Relaxed point defects in Cu2HgGeTe2Se2 (C2)

Each is one defect in a periodic cell, named by the atoms that it adds and removes. Nearby atoms may have rearranged, and its site needn't be the most stable one. Unless it was free, the lattice is the bulk crystal's, which may come from another functional.

One Cu vacancy (Cu23Ge12Hg12Se24Te24, charge -1), relaxed in r2SCAN+rVV10:
95
Lattice="-1.0534 8.9492 -10.6274 12.8345 -5.9661 0.014 -7.4707 -5.9661 -10.6343" pbc="T T T"
Cu 0.341 -0.024 -19.774
Se 5.033 -1.662 -19.146
Se -1.471 1.416 -19.144
Ge 3.006 -2.787 -18.587
Ge -3.446 0.129 -18.573
Se -5.409 1.42 -18.219
Se 0.976 -1.572 -18.053
Cu -0.81 -3.026 -17.395
Cu -7.16 0.01 -17.446
Te 3.814 -4.353 -16.642
Te -2.61 -1.384 -16.611
Hg -4.823 2.894 -16.085
Hg 1.608 -0.01 -15.939
Te 5.906 -1.363 -15.268
Te -6.952 -1.329 -15.271
Te -0.53 -4.361 -15.235
Te -0.561 1.627 -15.24
Cu 4.117 -3.009 -14.483
Cu 4.076 2.966 -14.467
Cu -2.341 5.932 -14.455
Cu -2.34 -0.044 -14.442
Se -4.139 1.442 -13.85
Se 2.295 -7.53 -13.824
Se -4.129 -4.544 -13.819
Se 2.299 -1.575 -13.819
Se 8.703 1.436 -13.812
Se 2.279 4.418 -13.804
Ge 6.723 -5.811 -13.264
Ge 0.3 -2.835 -13.273
Ge 6.718 0.152 -13.292
Ge 0.287 3.147 -13.276
Se 4.714 1.406 -12.751
Se 4.71 -4.555 -12.746
Se -1.721 -1.61 -12.732
Se -1.695 4.415 -12.713
Cu 2.897 -5.986 -12.087
Cu 2.901 -0.025 -12.088
Cu -3.516 2.966 -12.101
Cu -3.482 -3.086 -12.002
Te 1.077 -4.369 -11.294
Te -5.298 -1.385 -11.319
Te 7.527 -1.354 -11.306
Te 1.106 1.62 -11.311
Hg -0.97 6.052 -10.653
Hg -1.185 -5.909 -10.599
Hg 5.352 -2.997 -10.634
Hg -1.071 -0.028 -10.64
Hg 5.348 2.972 -10.638
Hg 5.381 -9.027 -10.542
Te 3.211 -7.338 -9.938
Te 3.193 -1.36 -9.923
Te -3.229 1.623 -9.941
Te 9.638 1.644 -9.913
Te 3.206 4.615 -9.944
Te -3.391 -4.413 -9.834
Cu 7.856 -0.015 -9.153
Cu 1.413 2.969 -9.158
Cu 7.824 -6.011 -9.143
Cu 1.403 -3.028 -9.139
Se 6.026 -4.544 -8.502
Se -0.392 -1.56 -8.508
Se 6.035 1.418 -8.508
Se -0.385 4.427 -8.525
Ge 4.032 -5.817 -7.971
Ge -2.393 -2.839 -8.014
Ge 10.465 -2.815 -7.974
Ge 4.037 0.16 -7.96
Se 8.442 -7.555 -7.418
Se 2.023 -4.577 -7.424
Se 8.458 -1.572 -7.429
Se 2.031 1.414 -7.438
Cu 6.603 -9.016 -6.832
Cu 0.181 -5.988 -6.783
Cu 6.645 -3.002 -6.769
Cu 0.217 -0.017 -6.778
Te 4.856 -7.335 -5.999
Te -1.593 -4.327 -6.003
Te 4.847 -1.36 -5.984
Te -1.573 1.633 -6.005
Hg 9.079 -5.979 -5.333
Hg 2.66 -2.997 -5.323
Hg 9.112 -0.002 -5.316
Hg 2.666 2.965 -5.304
Te 6.93 -4.331 -4.606
Te 0.503 -1.361 -4.622
Cu 11.585 -3.006 -3.829
Cu 5.139 -0.045 -3.805
Ge 7.757 -2.808 -2.635
Ge 1.368 0.128 -2.646
Se 12.21 -4.554 -2.109
Se 5.746 -1.582 -2.081
Cu 3.844 -2.949 -1.45
Cu 10.391 -5.983 -1.449
Te 8.583 -4.344 -0.678
Te 2.22 -1.198 -0.59

Cu in place of one Hg atom (Cu25Ge12Hg11Se24Te24, charge -1), relaxed in r2SCAN+rVV10:
96
Lattice="-1.0534 8.9492 -10.6274 12.8345 -5.9661 0.014 -7.4707 -5.9661 -10.6343" pbc="T T T"
Cu 0.426 0.003 -19.805
Cu -6.103 3.013 -19.792
Se -1.405 1.421 -19.147
Ge 3.023 -2.761 -18.642
Ge -3.427 0.185 -18.601
Se 0.988 -1.564 -18.071
Se -5.444 1.443 -18.081
Cu -0.821 -2.998 -17.402
Cu -7.241 -0.011 -17.411
Te 3.809 -4.299 -16.659
Te -2.623 -1.352 -16.63
Hg 1.638 -5.952 -15.952
Hg 1.624 -0.009 -15.957
Hg -4.814 -2.976 -15.927
Hg -4.803 2.948 -15.922
Te 5.878 -1.342 -15.263
Te -0.535 -4.329 -15.239
Te -6.974 -1.343 -15.246
Te -0.548 1.618 -15.239
Cu 4.098 -2.999 -14.473
Cu 4.08 2.972 -14.479
Cu -2.323 5.953 -14.473
Cu -2.341 -0.039 -14.447
Se 2.284 -7.509 -13.829
Se -4.143 -4.53 -13.812
Se 2.284 -1.556 -13.819
Se -4.152 1.397 -13.792
Se 8.721 1.454 -13.809
Se 2.275 4.419 -13.827
Ge 0.292 -2.83 -13.255
Ge 6.723 0.173 -13.292
Ge 0.289 3.139 -13.281
Ge 6.704 -5.872 -13.21
Se 4.717 -4.552 -12.754
Se 4.712 1.422 -12.754
Se -1.728 -1.58 -12.723
Se -1.707 4.402 -12.745
Cu 2.938 -6.019 -12.059
Cu -3.582 -2.965 -12.076
Cu 2.903 -0.016 -12.09
Cu -3.517 2.96 -12.087
Te 1.147 -4.364 -11.303
Te -5.501 -1.504 -11.263
Te 7.526 -1.35 -11.314
Te 1.109 1.626 -11.308
Cu 5.353 -9.03 -10.615
Hg -1.059 -5.972 -10.626
Hg 5.354 -3.008 -10.634
Hg -1.079 -0.011 -10.625
Hg 5.348 2.984 -10.634
Hg -1.069 5.97 -10.628
Te 3.384 -7.461 -10.003
Te -3.219 -4.327 -9.94
Te 3.199 -1.353 -9.929
Te -3.253 1.602 -9.929
Te 9.617 1.658 -9.934
Te 3.19 4.63 -9.928
Cu 7.78 -6.048 -9.189
Cu 7.846 -0.011 -9.155
Cu 1.406 2.968 -9.152
Cu 1.417 -3.019 -9.147
Se 5.978 -10.385 -8.679
Se 6.019 -4.548 -8.504
Se -0.384 -1.556 -8.498
Se 6.031 1.431 -8.504
Se -0.405 4.411 -8.506
Ge 4.035 -5.874 -8.033
Ge -2.386 -2.827 -7.965
Ge 10.443 -2.846 -7.951
Ge 4.032 0.166 -7.965
Se 8.44 -7.548 -7.425
Se 2.057 -4.581 -7.446
Se 8.452 -1.563 -7.428
Se 2.035 1.428 -7.424
Cu 6.607 -9.006 -6.831
Cu 0.234 -5.994 -6.773
Cu 6.627 -2.994 -6.78
Cu 0.225 -0.012 -6.767
Te 4.85 -7.323 -6.007
Te -1.569 -4.351 -5.995
Te 4.838 -1.351 -5.994
Te -1.564 1.629 -5.971
Hg 9.084 -5.983 -5.327
Hg 2.641 -2.992 -5.34
Te 6.929 -4.329 -4.622
Te 0.518 -1.318 -4.585
Cu 11.566 -3.024 -3.771
Cu 5.128 -0.007 -3.844
Ge 7.763 -2.815 -2.654
Ge 1.301 0.226 -2.603
Se 5.758 -1.557 -2.12
Se 12.23 -4.412 -1.933
Cu 10.427 -5.932 -1.474
Cu 3.939 -2.99 -1.466
Te 8.586 -4.334 -0.687
Te 2.158 -1.339 -0.682
